Relaxed point defects in K2ZnO2 (Ibam)

Each is one defect in a periodic cell, named by the atoms that it adds and removes. Nearby atoms may have rearranged, and its site needn't be the most stable one. Unless it was free, the lattice is the bulk crystal's, which may come from another functional.

One Zn vacancy (K20O20Zn9, charge -1, atomic moments summing to 0.9 μB), loosely relaxed in r2SCAN:
49
Lattice="2.9766 -5.2185 8.0577 2.9766 5.2185 8.0577 -8.93 -5.2185 2.6859" pbc="T T T"
K -1.761 -1.438 2.391
K -5.133 -3.513 2.633
Zn 0.049 -0.01 4.125
K -7.176 -3.785 4.957
K -3.674 -1.626 5.17
O -4.134 -4.207 5.403
O -1.098 -1.028 5.445
K -0.683 -3.617 5.64
O 1.13 0.883 5.557
O -7.775 -6.333 5.668
Zn -2.976 -5.192 6.717
Zn -0.032 -0.133 6.822
K -5.261 -3.613 7.798
O 1.829 4.095 7.767
O -1.817 -4.207 8.031
O -4.86 -1.029 7.983
K 2.184 1.515 8.001
K -6.744 -6.935 8.134
O -4.061 -6.176 8.074
O -1.13 0.969 8.092
O 1.077 -1.082 8.202
K -2.287 -1.623 8.273
K 1.239 -3.794 8.461
Zn -2.96 -5.096 9.373
Zn -0.047 0.014 9.462
O -4.901 -9.267 10.396
K -5.123 -6.683 10.686
O -1.795 -6.122 10.666
O 1.06 1.092 10.743
O -4.031 -4.128 10.753
K -0.822 -3.512 10.797
K 2.157 -1.46 10.806
O -1.175 -0.904 10.828
K 3.778 1.515 10.815
K -4.206 -1.427 11.029
O 1.929 -4.06 11.085
Zn -2.92 -5.204 12.034
Zn -0.009 0.12 12.122
O -4.047 -6.299 13.291
O 4.828 0.89 13.253
O -1.84 -4.242 13.401
K 3.779 -1.707 13.366
K -2.132 -1.591 13.425
O 1.095 -0.955 13.421
K 0.847 -3.632 13.523
Zn -2.943 -5.34 14.668
K -0.847 -3.639 16.03
K 2.145 -1.592 16.121
Zn -3.023 -5.228 17.368

One interstitial O atom (K20O21Zn10, charge -1, atomic moments summing to 0.9 μB), loosely relaxed in r2SCAN:
51
Lattice="2.9766 -5.2185 8.0577 2.9766 5.2185 8.0577 -8.93 -5.2185 2.6859" pbc="T T T"
Zn -0.134 0.282 1.496
K -5.258 -3.606 2.751
K -2.268 -1.693 3.002
Zn 0.08 -0.07 4.152
O -7.865 -6.172 5.342
O -4.16 -4.214 5.34
K -0.953 -3.712 5.276
K -6.779 -3.612 5.546
K -3.832 -1.603 5.519
O -1.071 -1.078 5.451
O 1.252 0.825 5.528
Zn -3.102 -5.202 6.731
Zn 0.014 -0.054 6.793
O 1.985 3.75 7.329
K 0.715 -3.488 7.624
O -1.982 -4.162 8.006
O -4.733 -0.866 7.957
K -6.681 -6.842 8.073
O -4.132 -6.178 8.119
O -1.137 0.98 8.074
K -2.19 -1.592 8.178
O 1.059 -1.022 8.2
K 2.115 1.459 8.23
K -5.175 -3.469 8.291
O 1.1 -5.491 9.076
Zn -2.961 -5.168 9.408
Zn -0.11 0.011 9.46
K -0.51 -3.729 10.521
K 2.192 -1.421 10.631
O -5.031 -9.402 10.712
O -1.915 -6.215 10.738
K -5.083 -6.782 10.765
O -4.089 -4.178 10.77
K -4.007 -1.532 10.8
O -1.229 -1.015 10.761
O 1.029 0.972 10.8
K 3.799 1.653 10.761
O 2.249 -3.851 11.174
Zn -2.912 -5.129 12.067
Zn -0.099 -0.069 12.098
K 3.649 -1.81 13.193
K -2.21 -1.636 13.344
O 4.783 1.019 13.299
O -4.041 -6.196 13.37
O -1.826 -4.194 13.423
K 0.829 -3.641 13.454
O 0.975 -1.019 13.459
Zn -2.99 -5.202 14.731
K 2.205 -1.581 16.048
K -0.791 -3.572 16.08
Zn -3.022 -5.206 17.353

One interstitial K atom (K21O20Zn10, charge +1), loosely relaxed in r2SCAN:
51
Lattice="2.9766 -5.2185 8.0577 2.9766 5.2185 8.0577 -8.93 -5.2185 2.6859" pbc="T T T"
Zn 0.043 -0.07 1.42
K -2.19 -1.469 2.717
K -5.18 -3.736 2.774
Zn 0.027 -0.041 4.106
K -1.027 -3.369 4.987
O -7.852 -6.316 5.443
O -4.086 -4.301 5.442
K -6.75 -3.736 5.386
K -3.875 -1.662 5.42
O -1.198 -0.929 5.405
O 1.211 0.797 5.459
Zn -2.967 -5.299 6.753
K -0.018 -5.22 6.759
Zn -0.008 -0.087 6.767
O -3.974 -6.352 8.106
K -5.084 -3.768 8.113
K -2.235 -1.685 8.057
O -4.977 -1.132 8.114
O 1.176 -0.929 8.13
O -1.231 0.797 8.072
K 2.156 1.584 8.083
K -6.71 -6.899 8.158
O -1.893 -4.278 8.151
O 1.822 4.213 8.179
K 1.008 -3.364 8.552
Zn -0.052 -0.044 9.431
Zn -2.975 -5.276 9.476
K 3.819 1.526 10.686
O -4.861 -9.523 10.782
K -5.087 -6.886 10.807
O -1.902 -6.312 10.826
O -4.083 -4.292 10.802
O 2.011 -4.157 10.839
K -3.779 -1.676 10.754
K 2.17 -1.477 10.838
O -1.1 -1.094 10.78
O 0.939 1.069 10.751
K -0.866 -3.693 10.904
Zn -2.988 -5.3 12.144
Zn -0.061 -0.066 12.116
K 4.042 -1.976 13.166
O 1.133 -1.009 13.408
O 4.851 0.951 13.449
O -4.072 -6.309 13.463
O -1.894 -4.281 13.477
K 0.796 -3.633 13.512
K -2.194 -1.669 13.518
Zn -2.997 -5.259 14.807
K -0.883 -3.766 16.166
K 1.924 -1.983 16.496
Zn -3.004 -5.29 17.525

O in place of one K atom (K19O21Zn10, charge -1), loosely relaxed in r2SCAN:
50
Lattice="2.9766 -5.2185 8.0577 2.9766 5.2185 8.0577 -8.93 -5.2185 2.6859" pbc="T T T"
Zn -0.095 -0.111 1.401
O -7.765 -4.466 2.688
K -5.14 -3.499 2.743
K -2.221 -1.63 2.765
Zn 0.065 -0.028 4.066
K -6.853 -3.578 5.224
O -4.008 -4.096 5.298
O -1.25 -0.874 5.31
O -7.858 -6.246 5.356
K -0.748 -3.472 5.356
K -3.866 -1.482 5.413
O 1.116 0.984 5.417
Zn -2.917 -5.023 6.686
Zn -0.131 0.058 6.686
O -3.992 -6.136 7.91
K -5.177 -3.59 8.002
O 0.765 -1.063 8.031
O -4.805 -0.957 8.046
K 2.083 1.527 8.039
O -1.882 -4.137 8.131
K 0.841 -3.655 8.071
K -2.172 -1.549 8.064
O -1.165 1.092 8.073
O 1.87 4.168 8.073
K -6.361 -6.797 8.85
Zn -3.077 -5.286 9.418
Zn -0.097 0.028 9.426
K 2.581 -1.559 9.9
O -1.808 -6.114 10.734
O -4.21 -4.287 10.734
O 1.959 -4.16 10.731
K -0.84 -3.568 10.723
O 1.165 0.969 10.665
O -4.86 -8.172 10.751
K -3.744 -1.701 10.826
O -1.185 -0.92 10.805
K 3.833 1.6 10.754
Zn -3.075 -5.289 12.04
Zn 0.098 -0.034 12.056
K 3.666 -1.614 13.111
O -1.952 -4.091 13.357
K 0.747 -3.481 13.378
O 1.178 -0.866 13.472
O 4.881 1.032 13.506
O -3.94 -6.196 13.553
K -2.218 -1.455 13.621
Zn -2.908 -5.054 14.79
K 2.147 -1.519 16.048
K -0.849 -3.514 16.313
Zn -3.064 -5.405 17.398

O in place of one Zn atom (K20O21Zn9, charge -2), loosely relaxed in r2SCAN:
50
Lattice="2.9766 -5.2185 8.0577 2.9766 5.2185 8.0577 -8.93 -5.2185 2.6859" pbc="T T T"
K -5.123 -3.507 2.612
K -2.079 -1.484 2.949
Zn 0.126 0.012 4.078
K -7.127 -3.753 4.953
O -4.108 -4.172 5.442
K -3.749 -1.599 5.423
O -1.106 -1.05 5.415
O 1.124 0.901 5.624
O -7.555 -6.268 5.745
K -0.591 -3.598 5.77
Zn -2.944 -5.178 6.737
Zn -0.054 -0.183 6.807
O 1.848 4.013 7.292
O -4.822 -0.987 7.82
K -5.264 -3.611 7.909
K 2.127 1.47 8.03
K -6.714 -6.881 8.14
O -4.04 -6.153 8.085
O -1.77 -4.208 8.061
O -1.152 0.942 8.1
O 1.034 -1.14 8.217
K -2.321 -1.645 8.426
K 1.437 -3.948 8.556
O 1.854 3.902 8.781
Zn -2.912 -5.114 9.377
Zn -0.072 0.001 9.462
O -4.815 -9.237 10.342
K -5.11 -6.672 10.674
O -1.798 -6.124 10.698
O -4.031 -4.078 10.684
K 2.135 -1.409 10.72
O 1.034 1.079 10.741
K -0.737 -3.481 10.766
K 3.687 1.693 10.801
O -1.17 -0.886 10.867
O 1.998 -3.926 11.154
K -4.408 -1.39 11.158
Zn -2.932 -5.121 11.999
Zn 0.013 0.154 12.151
K 3.779 -1.767 13.11
O -4.087 -6.217 13.226
O 4.844 0.974 13.172
O -1.782 -4.201 13.329
K -2.074 -1.581 13.398
O 1.131 -0.921 13.443
K 0.942 -3.602 13.496
Zn -2.975 -5.228 14.575
K -0.755 -3.55 15.941
K 2.274 -1.605 16.124
Zn -2.869 -5.085 17.187

O in place of one Zn atom (K20O21Zn9, charge -1, atomic moments summing to 0.9 μB), loosely relaxed in r2SCAN:
50
Lattice="2.9766 -5.2185 8.0577 2.9766 5.2185 8.0577 -8.93 -5.2185 2.6859" pbc="T T T"
K -5.114 -3.515 2.614
K -2.136 -1.508 2.96
Zn 0.095 0.017 4.067
K -7.093 -3.71 4.965
O -4.102 -4.174 5.432
K -3.757 -1.591 5.448
O -1.095 -1.037 5.375
O 1.101 0.905 5.561
O -7.615 -6.265 5.733
K -0.622 -3.59 5.759
Zn -2.93 -5.176 6.729
Zn -0.073 -0.176 6.791
O 1.91 4.001 7.36
K -5.243 -3.608 7.904
O -4.844 -0.98 7.858
K 2.145 1.422 8.015
O -4.041 -6.148 8.072
O -1.755 -4.221 8.061
O -1.143 0.945 8.076
K -6.708 -6.888 8.16
O 1.03 -1.139 8.176
K -2.32 -1.662 8.408
K 1.384 -3.928 8.538
O 1.917 3.885 8.807
Zn -2.917 -5.111 9.375
Zn -0.078 -0.009 9.443
O -4.821 -9.243 10.386
K -5.091 -6.675 10.678
O -1.813 -6.132 10.699
O -4.026 -4.079 10.69
K 2.129 -1.406 10.713
O 1.03 1.073 10.709
K -0.774 -3.49 10.771
K 3.67 1.641 10.794
O -1.17 -0.89 10.854
O 1.991 -3.951 11.147
K -4.288 -1.406 11.1
Zn -2.936 -5.131 12.007
Zn 0.015 0.157 12.136
K 3.785 -1.708 13.149
O 4.836 0.971 13.216
O -4.092 -6.205 13.255
O -1.802 -4.192 13.347
K -2.051 -1.574 13.411
O 1.137 -0.917 13.425
K 0.914 -3.586 13.499
Zn -2.977 -5.212 14.594
K -0.739 -3.545 15.953
K 2.261 -1.605 16.144
Zn -2.845 -5.051 17.204

O in place of one Zn atom (K20O21Zn9, charge +1, atomic moments summing to 0.9 μB), loosely relaxed in r2SCAN:
50
Lattice="2.9766 -5.2185 8.0577 2.9766 5.2185 8.0577 -8.93 -5.2185 2.6859" pbc="T T T"
K -4.929 -3.567 2.63
K -2.159 -1.71 2.7
Zn 0.147 -0.312 4.044
K -7.022 -3.889 4.938
O -4.097 -4.312 5.238
K -0.869 -3.66 5.237
O 0.95 0.99 5.308
O -1.106 -1.054 5.381
K -3.72 -1.735 5.481
O -7.561 -6.453 5.669
Zn -3.015 -5.175 6.67
Zn -0.002 -0.058 6.713
K -5.385 -3.71 7.611
K 0.543 -3.372 7.855
K 2.284 1.612 7.886
O -2.004 -4.083 7.996
O 1.28 -0.893 8.002
K -6.623 -6.937 8.138
O -4.076 -6.117 8.063
O -0.994 1.039 8.052
O -5.213 -1.2 8.318
K -2.461 -1.462 8.417
O 1.852 -5.616 8.578
Zn 0.109 0.01 9.349
Zn -3.069 -5.036 9.391
O 2.36 -4.488 9.415
O -4.463 -9.305 10.277
K 2.194 -1.689 10.622
O -0.97 -1.057 10.648
K -4.986 -6.807 10.715
O -1.874 -6.147 10.651
K -0.889 -3.638 10.716
O 1.207 0.904 10.746
O 1.788 -4.474 10.776
K 3.876 1.453 10.76
O -3.977 -4.15 10.898
K -4.242 -1.434 11.1
Zn 0.044 -0.111 12.044
Zn -2.885 -5.322 12.142
K 0.949 -3.698 13.316
O -4.006 -6.374 13.446
K -2.04 -1.775 13.366
K 3.766 -1.64 13.378
O 1.086 -1.052 13.467
O 4.748 0.894 13.455
O -1.785 -4.428 13.573
Zn -2.97 -5.377 14.849
K -0.629 -3.497 15.923
K 2.094 -1.47 16.145
Zn -2.914 -4.906 17.473

K in place of one O atom (K21O19Zn10, charge +1), loosely relaxed in r2SCAN:
50
Lattice="2.9766 -5.2185 8.0577 2.9766 5.2185 8.0577 -8.93 -5.2185 2.6859" pbc="T T T"
Zn 0.032 0.104 1.236
K -4.791 -3.658 2.721
K -2.111 -1.565 2.678
Zn 0.033 -0.096 4.011
O -7.91 -6.334 5.266
K -0.922 -3.662 5.334
O -3.998 -4.26 5.359
K -3.771 -1.615 5.366
O -1.112 -1.04 5.352
O 1.244 0.773 5.393
K -6.626 -3.871 5.641
Zn -3.005 -5.275 6.742
Zn -0.002 -0.116 6.707
K -6.85 -7.284 7.547
K 0.64 -3.743 7.915
K -4.894 -3.421 8.029
O -4.033 -6.322 8.091
O -2.036 -4.189 8.124
K -2.136 -1.568 8.081
O 0.946 -1.206 8.124
O -0.966 0.98 8.076
O 1.718 4.259 8.106
O -4.78 -0.914 8.233
K 1.868 1.804 8.299
Zn 0.005 -0.151 9.443
Zn -2.976 -5.274 9.469
K -5.954 -5.628 9.604
K -0.72 -3.663 10.631
K 2.277 -1.681 10.655
K 3.746 1.367 10.709
O -1.854 -6.237 10.801
O 1.949 -4.244 10.79
K -3.806 -1.76 10.778
O -1.12 -1.072 10.807
O 1.076 0.922 10.767
O -4.14 -4.373 10.86
K -4.426 -7.406 11.114
Zn 0.087 -0.158 12.119
Zn -2.884 -5.193 12.181
K 0.839 -3.689 13.328
K -2.085 -1.636 13.306
O -3.881 -6.42 13.486
K 3.79 -1.748 13.507
O 1.112 -1.09 13.507
O 4.713 0.753 13.468
O -1.899 -4.222 13.56
Zn -2.967 -5.34 14.887
K -0.659 -3.696 15.978
K 2.068 -1.602 16.116
Zn -2.953 -5.11 17.615

K in place of one O atom (K21O19Zn10, charge +3), loosely relaxed in r2SCAN:
50
Lattice="2.9766 -5.2185 8.0577 2.9766 5.2185 8.0577 -8.93 -5.2185 2.6859" pbc="T T T"
Zn -0.128 -0.173 1.552
K -4.723 -3.632 2.723
K -2.232 -1.64 2.919
Zn 0.096 -0.025 4.115
O -7.762 -6.256 5.31
O -1.06 -1.054 5.325
O -3.982 -4.248 5.369
K -0.975 -3.701 5.35
K -3.797 -1.614 5.485
O 1.278 0.825 5.456
K -6.559 -3.838 5.685
Zn -3.03 -5.309 6.749
Zn -0.004 -0.122 6.725
K -6.879 -7.27 7.637
K 0.645 -3.718 7.9
O -1.983 -4.228 8.091
K -4.814 -3.408 8.06
K -2.098 -1.609 8.084
O 0.966 -1.205 8.118
O -0.967 0.991 8.06
O -4.039 -6.332 8.153
O -4.731 -0.846 8.236
O 1.899 4.375 8.162
K 1.717 1.85 8.266
Zn -0.029 -0.149 9.429
Zn -2.929 -5.263 9.462
K -5.922 -5.55 9.657
K 2.246 -1.575 10.49
K -0.703 -3.622 10.634
O 1.055 0.93 10.745
K 3.726 1.424 10.662
O -1.85 -6.244 10.813
O -4.074 -4.307 10.845
O 2.078 -4.142 10.822
K -3.77 -1.728 10.802
O -1.157 -1.044 10.789
K -4.364 -7.435 11.085
Zn 0.071 -0.169 12.115
Zn -2.855 -5.153 12.155
K 3.566 -1.851 13.134
K 0.803 -3.719 13.326
O -3.892 -6.408 13.437
K -2.059 -1.655 13.353
O 4.646 0.701 13.427
O 1.045 -1.139 13.505
O -1.873 -4.231 13.568
Zn -3.004 -5.283 14.792
K -0.623 -3.665 15.948
K 2.12 -1.569 16.058
Zn -3.212 -5.535 17.338

K in place of one O atom (K21O19Zn10, charge +2, atomic moments summing to 0.6 μB), loosely relaxed in r2SCAN:
50
Lattice="2.9766 -5.2185 8.0577 2.9766 5.2185 8.0577 -8.93 -5.2185 2.6859" pbc="T T T"
Zn -0.041 -0.027 1.357
K -4.796 -3.65 2.716
K -2.169 -1.594 2.777
Zn 0.046 -0.076 4.034
O -7.86 -6.311 5.264
O -1.092 -1.044 5.335
O -3.992 -4.254 5.37
K -0.93 -3.673 5.35
K -3.774 -1.618 5.405
O 1.245 0.793 5.389
K -6.605 -3.867 5.637
Zn -2.998 -5.286 6.744
Zn 0.004 -0.112 6.705
K -6.864 -7.274 7.561
K 0.651 -3.705 7.935
K -4.851 -3.407 8.011
O -4.02 -6.328 8.108
O -2.01 -4.202 8.122
K -2.114 -1.581 8.071
O 0.983 -1.18 8.119
O -0.961 0.986 8.063
O 1.78 4.3 8.126
O -4.752 -0.883 8.245
K 1.822 1.81 8.294
Zn -0.001 -0.144 9.436
Zn -2.96 -5.274 9.474
K -5.937 -5.582 9.577
K 2.24 -1.639 10.628
K -0.728 -3.652 10.652
K 3.74 1.381 10.699
O -1.858 -6.247 10.815
O 1.98 -4.215 10.783
K -3.768 -1.767 10.784
O -1.124 -1.06 10.794
O 1.063 0.942 10.759
O -4.127 -4.365 10.864
K -4.457 -7.403 11.124
Zn 0.077 -0.142 12.115
Zn -2.88 -5.191 12.179
K 0.828 -3.691 13.341
K -2.055 -1.645 13.329
K 3.704 -1.79 13.365
O -3.887 -6.419 13.492
O 1.097 -1.097 13.494
O 4.705 0.74 13.468
O -1.888 -4.229 13.564
Zn -2.967 -5.317 14.856
K -0.649 -3.682 15.981
K 2.094 -1.589 16.101
Zn -3.066 -5.308 17.511

Zn in place of one O atom (K20O19Zn11, charge +2), relaxed in r2SCAN:
50
Lattice="2.9766 -5.2185 8.0577 2.9766 5.2185 8.0577 -8.93 -5.2185 2.6859" pbc="T T T"
Zn -0.169 -0.254 1.548
K -4.834 -3.493 2.707
K -2.244 -1.675 2.918
Zn 0.098 0.01 4.087
O -7.728 -6.175 5.329
O -3.992 -4.189 5.332
K -0.877 -3.668 5.338
O -1.038 -1.035 5.32
O 1.211 0.952 5.411
K -3.77 -1.583 5.523
K -6.591 -3.611 5.584
Zn -3.001 -5.223 6.715
Zn 0.017 -0.059 6.701
K -6.756 -6.937 7.995
O -1.862 -4.224 8.015
K 0.693 -3.668 7.999
O -1.027 1.014 8.015
O -4.078 -6.198 8.12
K -2.107 -1.614 8.083
O 1.052 -1.08 8.055
O -4.801 -0.953 8.096
K 1.998 1.65 8.054
O 1.91 4.248 8.107
K -5.036 -3.622 8.188
Zn -2.865 -5.222 9.395
Zn -0.015 -0.025 9.382
K 2.141 -1.635 10.529
K -5.285 -6.232 10.619
Zn -5.006 -9.129 10.7
O -3.933 -4.123 10.75
K -0.797 -3.574 10.738
O -1.129 -0.968 10.727
O 1.131 0.957 10.701
K 3.795 1.595 10.685
O -1.772 -6.146 10.761
O 1.931 -4.24 10.774
K -3.706 -1.626 10.766
Zn -2.904 -5.209 12.089
Zn 0.052 -0.068 12.068
K 3.568 -1.721 13.122
K 0.834 -3.7 13.33
O -4.063 -6.215 13.395
K -2.086 -1.595 13.408
O 1.027 -1.093 13.447
O -1.85 -4.219 13.484
O 4.77 0.872 13.459
Zn -3.005 -5.185 14.731
K -0.67 -3.577 15.894
K 2.182 -1.584 16.043
Zn -3.212 -5.578 17.274

Zn in place of one O atom (K20O19Zn11, charge -2, atomic moments summing to 1.3 μB), loosely relaxed in r2SCAN:
50
Lattice="2.9766 -5.2185 8.0577 2.9766 5.2185 8.0577 -8.93 -5.2185 2.6859" pbc="T T T"
Zn 0.03 0.219 1.561
K -4.69 -3.443 2.717
K -2.038 -1.643 2.696
O 0.93 -1.207 2.872
Zn 0.023 -0.071 4.165
O -3.928 -4.18 5.312
K -0.925 -3.596 5.332
K -3.789 -1.547 5.374
O -1.185 -1.016 5.528
O 1.185 0.885 5.475
K -6.517 -3.491 5.655
Zn -2.983 -5.192 6.702
Zn -0.001 -0.082 6.779
O -5.048 -1.211 7.804
O -4.096 -6.144 8.027
O -1.869 -4.175 8.015
K 0.787 -3.727 7.969
K -6.758 -7.1 8.079
O 1.017 -1.125 8.12
O -0.938 1.076 8.106
K 1.992 1.667 8.104
O 1.91 4.233 8.063
K -2.324 -1.53 8.182
K -5.127 -3.697 8.261
Zn -2.888 -5.248 9.364
Zn 0.001 -0.102 9.447
K 2.266 -1.823 10.601
Zn -4.696 -9.067 10.709
K -5.318 -6.323 10.666
O -1.669 -6.064 10.696
O -3.962 -4.139 10.671
K -0.819 -3.557 10.685
O 1.146 0.892 10.75
K 3.73 1.467 10.679
K -4.021 -1.598 10.841
O -1.13 -1.017 10.789
O 1.682 -4.359 11.031
Zn -2.906 -5.191 12.015
Zn 0.082 -0.147 12.098
O -4.077 -6.186 13.249
O 4.528 0.782 13.219
O -1.903 -4.133 13.41
K 0.804 -3.677 13.379
K 3.784 -1.709 13.351
K -2.298 -1.474 13.361
O 1.12 -1.083 13.494
Zn -3.046 -5.207 14.67
K -0.623 -3.497 15.872
K 2.235 -1.516 16.058
Zn -2.985 -5.126 17.264

Zn in place of one O atom (K20O19Zn11, charge -4), loosely relaxed in r2SCAN:
50
Lattice="2.9766 -5.2185 8.0577 2.9766 5.2185 8.0577 -8.93 -5.2185 2.6859" pbc="T T T"
K -1.833 -1.486 2.487
Zn -7.199 -4.198 2.585
K -4.399 -3.329 2.664
O 1.037 -1.371 2.998
Zn 0.162 -0.021 4.006
O -3.824 -4.152 5.239
O -1.163 -0.988 5.266
K -0.899 -3.53 5.405
K -3.659 -1.515 5.393
O 1.166 0.864 5.457
K -6.283 -3.334 5.679
Zn -3.004 -5.213 6.669
Zn -0.077 -0.272 6.674
O -5.055 -1.382 7.637
O 1.577 4.07 7.762
K -6.679 -7.073 8.027
O -4.041 -6.204 8.02
O -2.005 -4.1 8.009
O 1.104 -1.155 7.995
O -1.008 0.917 8.003
K 1.87 1.502 7.97
K 0.538 -3.709 8.127
K -5.126 -3.785 8.319
K -2.632 -1.477 8.679
Zn 0.013 -0.194 9.332
Zn -2.866 -5.255 9.388
Zn 3.098 -4.282 9.591
O 1.156 0.948 10.601
K -5.19 -6.617 10.69
O -1.589 -6.016 10.717
O -4.001 -4.21 10.7
K 2.254 -1.598 10.724
O -0.852 -1.116 10.783
K 3.714 1.382 10.769
K -0.827 -3.588 10.884
O 1.737 -4.16 11.006
K -4.839 -1.817 11.162
Zn -2.897 -5.219 12.055
Zn 0.197 -0.079 12.066
K -2.356 -1.395 13.047
O 4.559 0.828 13.243
O -4.106 -6.156 13.275
K 3.88 -1.724 13.344
O -1.872 -4.135 13.431
K 0.951 -3.637 13.409
O 1.232 -1.017 13.476
Zn -3.007 -5.227 14.741
K -0.702 -3.548 15.813
K 2.065 -1.651 16.01
Zn -3.192 -4.99 17.499

Zn in place of one O atom (K20O19Zn11, charge +1, atomic moments summing to 0.7 μB), loosely relaxed in r2SCAN:
50
Lattice="2.9766 -5.2185 8.0577 2.9766 5.2185 8.0577 -8.93 -5.2185 2.6859" pbc="T T T"
Zn -0.131 -0.122 1.349
K -4.679 -3.425 2.693
K -2.154 -1.641 2.769
Zn 0.088 -0.033 4.005
O -7.803 -6.219 5.266
O -3.998 -4.187 5.314
K -0.863 -3.665 5.341
O -1.055 -1.042 5.296
O 1.202 0.914 5.356
K -6.623 -3.62 5.529
K -3.758 -1.568 5.456
Zn -3.02 -5.186 6.715
Zn 0.023 -0.076 6.659
K -6.759 -6.963 7.991
O -1.913 -4.183 8.032
K 0.683 -3.681 8.023
O 1.042 -1.099 8.033
O -1.012 0.983 7.997
O -4.097 -6.148 8.106
K -2.155 -1.573 8.068
K 2.007 1.609 8.065
O 1.673 4.119 8.129
K -5.075 -3.586 8.18
O -4.848 -0.944 8.188
Zn -2.898 -5.202 9.425
Zn 0.001 -0.066 9.374
Zn -4.759 -9.088 10.64
K -5.303 -6.269 10.614
K 2.202 -1.674 10.571
K -0.79 -3.575 10.732
O -1.113 -0.981 10.731
O 1.15 0.916 10.703
K 3.804 1.58 10.7
O -1.734 -6.081 10.776
O 1.898 -4.265 10.751
O -3.956 -4.142 10.794
K -3.688 -1.629 10.766
Zn -2.904 -5.227 12.129
Zn 0.064 -0.087 12.071
K 0.854 -3.707 13.301
K 3.623 -1.71 13.259
K -2.116 -1.584 13.406
O -4.04 -6.213 13.458
O -1.865 -4.215 13.53
O 1.028 -1.09 13.467
O 4.765 0.869 13.524
Zn -2.995 -5.198 14.828
K -0.661 -3.541 15.87
K 2.071 -1.606 16.056
Zn -3.213 -5.508 17.477

Zn in place of one O atom (K20O19Zn11, charge -1, atomic moments summing to 0.6 μB), relaxed in r2SCAN:
50
Lattice="2.9766 -5.2185 8.0577 2.9766 5.2185 8.0577 -8.93 -5.2185 2.6859" pbc="T T T"
Zn 0.016 0.219 1.573
K -4.656 -3.41 2.725
K -2.012 -1.619 2.688
O 0.966 -1.153 2.829
Zn 0.035 -0.056 4.154
O -3.926 -4.179 5.318
K -0.93 -3.627 5.33
K -3.782 -1.526 5.38
O -1.148 -1.034 5.498
O 1.202 0.872 5.482
K -6.525 -3.517 5.675
Zn -2.993 -5.204 6.713
Zn 0.014 -0.101 6.776
O -5.023 -1.152 7.854
O -1.878 -4.184 8.012
K 0.742 -3.75 8
K -6.777 -7.075 8.05
O -4.102 -6.147 8.064
K -2.286 -1.559 8.126
O 1.035 -1.159 8.124
O -0.956 1.043 8.096
K 2.006 1.637 8.098
O 1.954 4.242 8.061
K -5.11 -3.674 8.268
Zn -2.892 -5.225 9.374
Zn -0.025 -0.129 9.432
Zn -4.661 -9.127 10.704
K -5.268 -6.435 10.68
O -1.683 -6.044 10.703
O -4.005 -4.141 10.683
K -0.828 -3.523 10.708
K 2.245 -1.764 10.654
O 1.121 0.875 10.733
K 3.733 1.496 10.669
K -3.983 -1.556 10.809
O -1.205 -0.976 10.782
O 1.702 -4.325 11.024
Zn -2.912 -5.174 12.017
Zn 0.058 -0.154 12.092
O -4.074 -6.204 13.238
O 4.524 0.8 13.211
O -1.927 -4.13 13.424
K 0.808 -3.708 13.371
K 3.777 -1.706 13.391
K -2.271 -1.478 13.389
O 1.077 -1.112 13.485
Zn -3.065 -5.217 14.669
K -0.63 -3.5 15.827
K 2.238 -1.528 16.067
Zn -3.024 -5.102 17.239

Zn in place of one O atom (K20O19Zn11, charge -3, atomic moments summing to 0.7 μB), loosely relaxed in r2SCAN:
50
Lattice="2.9766 -5.2185 8.0577 2.9766 5.2185 8.0577 -8.93 -5.2185 2.6859" pbc="T T T"
K -1.848 -1.505 2.478
Zn -7.228 -4.191 2.569
K -4.407 -3.344 2.677
O 1.017 -1.277 2.919
Zn 0.133 -0.03 4.05
O -3.846 -4.181 5.259
O -1.14 -1.015 5.323
K -0.91 -3.563 5.396
K -3.666 -1.526 5.367
O 1.178 0.86 5.462
K -6.305 -3.344 5.687
Zn -3.004 -5.218 6.682
Zn -0.037 -0.25 6.696
O -5.035 -1.371 7.641
O 1.6 4.076 7.763
K -6.678 -7.064 7.998
O -4.03 -6.21 8.038
O -1.993 -4.113 8.016
O 1.125 -1.134 8.025
O -0.989 0.923 8.013
K 1.917 1.507 7.995
K 0.553 -3.681 8.116
K -5.124 -3.777 8.303
K -2.578 -1.467 8.607
Zn -2.88 -5.231 9.391
Zn 0.026 -0.165 9.352
Zn 3.09 -4.339 9.622
O 1.161 0.946 10.642
K -5.177 -6.637 10.687
O -1.644 -6.023 10.72
O -4.018 -4.21 10.699
K 2.253 -1.609 10.709
O -0.859 -1.12 10.771
K 3.728 1.431 10.754
K -0.816 -3.591 10.88
O 1.739 -4.181 11.028
K -4.761 -1.783 11.082
Zn -2.916 -5.203 12.062
Zn 0.179 -0.097 12.073
K -2.342 -1.401 13.06
O 4.548 0.835 13.219
O -4.115 -6.155 13.267
K 3.853 -1.726 13.349
O -1.895 -4.13 13.427
K 0.94 -3.651 13.428
O 1.195 -1.039 13.486
Zn -3.018 -5.246 14.739
K -0.701 -3.567 15.798
K 2.071 -1.645 16.024
Zn -3.219 -4.977 17.476
